Relaxed crystal structures

Ba2TmNbO6 (Fm-3m), relaxed in r2SCAN:
{"group": "Fm-3m", "cell": {"a": 8.401}, "sites": [["Ba", "8c", 0.25, 0.25, 0.25], ["Tm", "4a", 0, 0, 0], ["Nb", "4b", 0.5, 0.5, 0.5], ["O", "24e", 0.2622, 0, 0]]}

BaAl2O4 (P6322), relaxed in r2SCAN:
{"group": "P6_322", "cell": {"a": 5.203, "c": 8.896}, "sites": [["Ba", "2b", 0, 0, 0.25], ["Al", "4f", "1/3", "2/3", 0.0541], ["O", "2c", "1/3", "2/3", 0.25], ["O", "6g", 0.3538, 0, 0]]}

BaSb2O6 (P-31m), relaxed in r2SCAN:
{"group": "P-31m", "cell": {"a": 5.329, "c": 5.807}, "sites": [["Ba", "1a", 0, 0, 0], ["Sb", "2d", "1/3", "2/3", 0.5], ["O", "6k", 0.3851, 0, 0.3068]]}

BaSb2O6 (P63/mcm), relaxed in r2SCAN:
{"group": "P6_3/mcm", "cell": {"a": 5.326, "c": 11.603}, "sites": [["Ba", "2a", 0, 0, 0.25], ["Sb", "4d", "1/3", "2/3", 0], ["O", "12k", 0.3848, 0, 0.0967]]}

BaNb2O6 (P63/mcm), relaxed in r2SCAN:
{"group": "P6_3/mcm", "cell": {"a": 5.348, "c": 11.34}, "sites": [["Ba", "2a", 0, 0, 0.25], ["Nb", "4d", "1/3", "2/3", 0], ["O", "12k", 0.3964, 0, 0.099]]}

BaNb2O6 (P-3c1), no spin, relaxed in r2SCAN:
{"group": "P-3c1", "cell": {"a": 5.355, "c": 11.349}, "sites": [["Ba", "2a", 0, 0, 0.25], ["Nb", "4d", "1/3", "2/3", 0.0163], ["O", "12g", 0.3957, 0.0036, 0.0988]]}

BaPa2O6 (P63/mcm), relaxed in r2SCAN:
{"group": "P6_3/mcm", "cell": {"a": 6.025, "c": 10.834}, "sites": [["Ba", "2a", 0, 0, 0.25], ["Pa", "4d", "1/3", "2/3", 0], ["O", "12k", 0.3753, 0, 0.1002]]}

BaPaNbO6 (P-6c2), relaxed in r2SCAN:
{"group": "P-6c2", "cell": {"a": 5.667, "c": 11.153}, "sites": [["Ba", "2b", 0, 0, 0.25], ["Pa", "2c", "1/3", "2/3", 0], ["Nb", "2e", "2/3", "1/3", 0], ["O", "12l", 0.393, 0.0223, 0.099]]}

BaPaNbO6 (P6322), relaxed in r2SCAN:
{"group": "P6_322", "cell": {"a": 5.67, "c": 11.12}, "sites": [["Ba", "2a", 0, 0, 0], ["Pa", "2c", "1/3", "2/3", 0.25], ["Nb", "2d", "1/3", "2/3", 0.75], ["O", "12i", 0.3932, 0.0225, 0.3492]]}

BaO (P63/mmc), relaxed in r2SCAN:
{"group": "P6_3/mmc", "cell": {"a": 3.788, "c": 6.617}, "sites": [["Ba", "2c", "1/3", "2/3", 0.25], ["O", "2a", 0, 0, 0]]}

BaSrO2 (P63/mmc), relaxed in r2SCAN:
{"group": "P6_3/mmc", "cell": {"a": 3.717, "c": 12.563}, "sites": [["Sr", "2a", 0, 0, 0], ["Ba", "2d", "1/3", "2/3", 0.75], ["O", "4f", "1/3", "2/3", 0.1166]]}

BaSrO2 (P-6m2), relaxed in r2SCAN:
{"group": "P-6m2", "cell": {"a": 3.664, "c": 6.43}, "sites": [["Ba", "1c", "1/3", "2/3", 0], ["Sr", "1f", "2/3", "1/3", 0.5], ["O", "2g", 0, 0, 0.2621]]}
